Relaxed surfaces of CaSO4 (Cmcm)

Miller indices refer to the conventional cell with roughly a = 7.0 Å, b = 6.2 Å, c = 7.0 Å. A slab's termination, or an adsorbate's site, needn't be the most stable one. Unless it was free, the lattice is the bulk crystal's, which may come from another functional.

A (100) slab with H added as an adsorbate (6 Ca, 1 H, 24 O and 6 S atoms, net moment 1 μB), relaxed in r2SCAN+rVV10 with the first 24 atoms held:
37
Lattice="6.1746 0 0 0 6.9739 0 0 0 24.3628" pbc="T T F"
O 3.042 1.743 6.294
O 3.133 5.23 6.294
O 4.944 0.571 7.31
O 4.944 2.916 7.31
O 1.231 4.058 7.31
O 1.231 6.403 7.31
S 4.025 1.743 7.368
S 2.15 5.23 7.368
Ca 0.979 1.743 7.525
Ca 5.195 5.23 7.525
O 3.272 1.743 8.658
O 2.903 5.23 8.658
O 0.065 1.743 9.739
O 6.11 5.23 9.739
O 1.825 0.561 10.931
S 0.942 1.743 10.931
Ca 4.016 1.743 10.931
O 1.825 2.926 10.931
O 4.349 4.048 10.931
Ca 2.159 5.23 10.931
S 5.232 5.23 10.931
O 4.349 6.413 10.931
O 0.065 1.743 12.123
O 6.11 5.23 12.123
O 3.268 1.739 13.207
O 2.903 5.224 13.209
Ca 0.983 1.736 14.339
Ca 5.199 5.222 14.337
O 4.944 0.562 14.543
S 4.027 1.736 14.493
O 4.945 2.908 14.547
S 2.153 5.223 14.5
O 1.234 4.05 14.558
O 1.234 6.395 14.561
O 3.051 1.734 15.574
O 3.138 5.222 15.573
H 0.128 1.691 16.934

A (100) slab (6 Ca, 24 O and 6 S atoms), relaxed in HSE06+D4 with the first 24 atoms held:
36
Lattice="6.1746 0 0 0 6.9739 0 0 0 24.3628" pbc="T T F"
O 3.042 1.743 6.294
O 3.133 5.23 6.294
O 4.944 0.571 7.31
O 4.944 2.916 7.31
O 1.231 4.058 7.31
O 1.231 6.403 7.31
S 4.025 1.743 7.368
S 2.15 5.23 7.368
Ca 0.979 1.743 7.525
Ca 5.195 5.23 7.525
O 3.272 1.743 8.658
O 2.903 5.23 8.658
O 0.065 1.743 9.739
O 6.11 5.23 9.739
O 1.825 0.561 10.931
S 0.942 1.743 10.931
Ca 4.016 1.743 10.931
O 1.825 2.926 10.931
O 4.349 4.048 10.931
Ca 2.159 5.23 10.931
S 5.232 5.23 10.931
O 4.349 6.413 10.931
O 0.065 1.743 12.123
O 6.11 5.23 12.123
O 3.292 1.743 13.213
O 2.882 5.23 13.213
Ca 0.988 1.743 14.34
Ca 5.187 5.23 14.34
S 4.034 1.743 14.499
S 2.14 5.23 14.499
O 4.946 0.576 14.563
O 4.946 2.911 14.563
O 1.229 4.063 14.563
O 1.229 6.398 14.563
O 3.048 1.743 15.562
O 3.127 5.23 15.562

A (100) slab with H added as an adsorbate (6 Ca, 1 H, 24 O and 6 S atoms, net moment 1 μB), relaxed in HSE06+D4 with the first 24 atoms held:
37
Lattice="6.1746 0 0 0 6.9739 0 0 0 24.3628" pbc="T T F"
O 3.042 1.743 6.294
O 3.133 5.23 6.294
O 4.944 0.571 7.31
O 4.944 2.916 7.31
O 1.231 4.058 7.31
O 1.231 6.403 7.31
S 4.025 1.743 7.368
S 2.15 5.23 7.368
Ca 0.979 1.743 7.525
Ca 5.195 5.23 7.525
O 3.272 1.743 8.658
O 2.903 5.23 8.658
O 0.065 1.743 9.739
O 6.11 5.23 9.739
O 1.825 0.561 10.931
S 0.942 1.743 10.931
Ca 4.016 1.743 10.931
O 1.825 2.926 10.931
O 4.349 4.048 10.931
Ca 2.159 5.23 10.931
S 5.232 5.23 10.931
O 4.349 6.413 10.931
O 0.065 1.743 12.123
O 6.11 5.23 12.123
O 3.287 1.742 13.211
O 2.882 5.229 13.214
Ca 0.99 1.74 14.34
Ca 5.187 5.227 14.336
O 4.946 0.572 14.549
S 4.035 1.74 14.492
S 2.141 5.227 14.5
O 4.946 2.908 14.553
O 1.23 4.059 14.564
O 1.229 6.394 14.565
O 3.055 1.737 15.562
O 3.128 5.227 15.564
H 0.267 1.725 17.192
